Relaxed surfaces of LiIrO4 (P21/c)

Miller indices refer to the conventional cell with roughly a = 5.6 Å, b = 4.7 Å, c = 5.4 Å, beta = 113.0°. A slab's termination, or an adsorbate's site, needn't be the most stable one. Unless it was free, the lattice is the bulk crystal's, which may come from another functional.

A (11-1) slab (16 Ir, 16 Li and 64 O atoms), relaxed in r2SCAN:
96
Lattice="7.0309 0 0 -2.0966 11.1049 0 0 0 26.5175" pbc="T T F"
O 3.458 1.886 7.086
O -1.105 7.439 7.086
O 4.984 4.894 7.265
O 0.42 10.447 7.265
O 2.468 4.748 7.593
O 4.935 10.301 7.593
O 5.879 2.177 8.06
O 1.315 7.73 8.06
Li 4.243 3.374 8.231
Li -0.321 8.926 8.231
Ir 2.972 0.693 8.302
O 1.2 1.473 8.3
Ir 5.44 6.245 8.301
O 3.667 7.026 8.3
O 0.171 5.333 8.415
O 2.638 10.886 8.415
Ir 6.494 0.577 8.524
Li 0.493 3.364 8.471
Ir 1.93 6.13 8.524
Li 2.96 8.916 8.471
O 4.77 4.757 9.665
O 0.206 10.309 9.665
O 3.423 1.616 9.751
O -1.14 7.168 9.751
O 6.706 0.401 10.309
O 2.142 5.953 10.309
O 0.923 3.423 10.366
O 3.39 8.976 10.366
O 5.624 2.976 11.506
Ir 4.96 4.623 11.534
O 1.06 8.528 11.506
Ir 0.396 10.176 11.534
O -0.284 5.421 11.566
O 2.183 10.973 11.566
Li 3.732 1.825 11.704
O 3.192 3.807 11.664
Ir 1.435 4.577 11.68
Li -0.832 7.378 11.704
O -1.372 9.359 11.664
Ir 3.902 10.129 11.68
O 1.865 0.713 11.806
Li 0.243 1.874 11.783
O 4.332 6.265 11.806
Li 2.711 7.427 11.783
O 6.507 0.298 12.868
O 1.943 5.851 12.868
O 0.874 3.313 12.965
O 3.341 8.865 12.965
O 4.066 2.044 13.65
O 5.135 4.582 13.552
O -0.498 7.597 13.65
O 0.572 10.135 13.552
Li 3.299 0.468 14.735
O 1.677 1.63 14.711
Li 5.766 6.021 14.735
O 4.144 7.182 14.711
Li 6.841 0.517 14.813
Ir 4.574 3.318 14.837
Li 2.277 6.07 14.813
Ir 0.011 8.871 14.837
O 2.817 4.088 14.854
O -1.747 9.641 14.854
O 6.293 2.474 14.951
Ir 1.049 3.271 14.984
O 0.385 4.919 15.012
O 1.73 8.027 14.951
Ir 3.516 8.824 14.984
O 2.852 10.472 15.012
O 3.867 1.942 16.209
O 5.086 4.472 16.152
O -0.697 7.494 16.209
O 0.522 10.024 16.152
O 0.119 0.727 16.767
O 2.586 6.279 16.767
O 1.239 3.138 16.852
O 3.706 8.691 16.852
Ir 4.079 1.765 17.994
Li 5.516 4.531 18.046
Ir -0.485 7.317 17.994
Li 0.952 10.084 18.046
O 5.838 2.562 18.103
O 1.275 8.114 18.103
O 2.342 0.869 18.217
Ir 0.569 1.65 18.216
O 4.81 6.422 18.217
Ir 3.037 7.202 18.216
Li 1.767 4.521 18.286
Li 4.234 10.073 18.286
O 4.694 0.165 18.457
O 0.13 5.718 18.457
O 3.541 3.146 18.925
O -1.023 8.699 18.925
O 1.025 3.001 19.253
O 3.492 8.553 19.253
O 0.083 0.456 19.432
O 2.551 6.009 19.432

A (110) slab (16 Ir, 16 Li and 64 O atoms), relaxed in r2SCAN with the first 36 atoms held:
96
Lattice="7.5296 0 0 2.9265 9.8641 0 0 0 27.6905" pbc="T T F"
O 1.804 0.127 12.247
O 7.032 5.059 12.247
O 0.807 2.671 12.422
O 6.035 7.603 12.422
O 4.815 1.008 12.511
Li 2.811 1.839 12.467
Ir 5.425 4.305 12.467
O 2.514 5.94 12.511
Li 8.039 6.771 12.467
Ir 3.124 9.237 12.467
O 3.819 3.552 12.686
O 9.047 8.484 12.686
O 7.192 0.691 13.791
O 4.891 5.624 13.791
O 6.106 3.194 13.9
O 3.805 8.126 13.9
Ir 7.889 2.454 14.152
Li 2.973 4.92 14.152
Ir 5.587 7.386 14.152
Li 8.201 9.852 14.152
O 2.142 1.715 14.403
O 7.37 6.647 14.403
O 8.586 4.217 14.512
O 6.284 9.149 14.512
O 4.43 1.357 15.617
O 2.128 6.289 15.617
Ir 2.823 0.603 15.836
Li 5.437 3.069 15.836
O 3.433 3.901 15.792
Ir 8.051 5.535 15.836
Li 3.135 8.001 15.836
O 8.661 8.833 15.792
O 7.441 2.238 15.881
O 5.139 7.17 15.881
O 6.444 4.782 16.056
O 4.143 9.714 16.056
O 6.968 4.107 6.693
O 4.666 9.038 6.693
Li 5.03 1.357 7.441
Li 2.73 6.286 7.44
O 2.28 4.381 7.564
O 7.507 9.313 7.564
O 3.132 1.537 7.721
O 8.361 6.469 7.721
Ir 7.991 4.565 7.973
Ir 5.689 9.497 7.974
O 4.56 3.716 8.681
O 9.788 8.65 8.682
O 0.876 2.892 8.871
O 6.105 7.824 8.871
O 5.858 1.47 9.042
Ir 2.931 3.071 8.996
O 3.557 6.402 9.042
Ir 8.159 8.004 8.996
Li 7.728 0.985 9.305
Li 5.428 5.921 9.306
O 1.91 0.138 9.47
O 7.138 5.07 9.469
O 2.323 4.416 10.28
O 7.55 9.348 10.28
O 3.5 1.981 10.472
O 8.728 6.914 10.472
Ir 5.299 1.246 10.781
Li 7.903 3.784 10.84
Ir 2.998 6.178 10.781
Li 5.6 8.716 10.84
O 7.063 0.513 11.049
O 4.761 5.445 11.049
O 5.972 2.995 11.154
O 3.67 7.927 11.154
O 2.263 1.929 17.164
O 7.491 6.861 17.164
Li 0.413 1.199 17.44
O 8.749 4.495 17.359
Li 5.641 6.131 17.44
O 6.447 9.427 17.359
Ir 2.971 3.696 17.53
Ir 8.199 8.628 17.53
O 4.79 2.8 17.713
O 2.488 7.732 17.714
O 6.163 0.441 17.929
O 3.862 5.373 17.929
Ir 5.646 1.945 19.082
O 7.388 2.281 19.147
Ir 3.344 6.877 19.083
O 5.086 7.214 19.147
O 2.582 3.459 19.266
Li 8.216 4.076 19.272
O 7.809 8.392 19.266
Li 5.914 9.008 19.272
O 6.282 4.55 19.965
O 3.98 9.482 19.966
O 4.743 1.009 20.219
O 5.449 3.616 20.241
O 2.441 5.941 20.219
O 3.147 8.547 20.242

A (011) slab (8 Ir, 8 Li and 32 O atoms, net moment 0.4 μB), relaxed in r2SCAN with the first 19 atoms held:
48
Lattice="5.642 0 0 2.18 6.6844 0 0 0 27.2715" pbc="T T F"
O 1.802 2.847 11.209
O 3.606 0.389 12
O 0.608 0.717 12.047
Ir 6.077 2.63 12.342
Ir 7.167 5.973 12.342
O 5.905 4.544 12.637
O 2.907 4.871 12.684
O 4.711 2.414 13.475
O 1.707 2.485 13.797
Li 3.254 1.151 14.001
Li 4.344 4.493 14.001
O 6.981 6.502 14.206
O 3.977 6.573 14.528
O 5.781 4.115 15.318
O 2.783 4.443 15.365
Ir 1.52 3.014 15.66
Ir 2.61 6.356 15.66
O 5.9 1.585 15.955
O 2.901 1.913 16.002
O 5.133 1.71 7.231
O 4.756 5.827 7.566
Li 1.03 0.3 7.762
Li 2.226 3.968 7.814
O 7.464 5.783 7.979
O 6.187 3.722 8.599
O 3.602 3.374 8.83
Ir 4.976 2.224 8.924
Ir 5.906 5.638 8.907
O 3.665 0.849 9.319
O 0.737 1.228 9.471
O 4.728 5.428 10.236
O 7.305 5.485 10.509
Li 2.188 0.83 10.728
Li 3.296 4.112 10.742
O 4.852 2.77 10.883
O 6.912 6.189 16.865
Li 5.462 4.886 17.153
O 3.977 6.232 17.165
Li 4.315 1.484 17.334
O 1.287 3.574 17.59
O 4.228 3.604 18.355
O 2.768 1.533 18.579
Ir 1.481 0.101 18.914
Ir 2.563 3.459 18.92
O 2.389 5.358 19.131
O 5.877 1.263 19.24
O 4.665 6.143 20.155
O 2.135 3.135 20.549
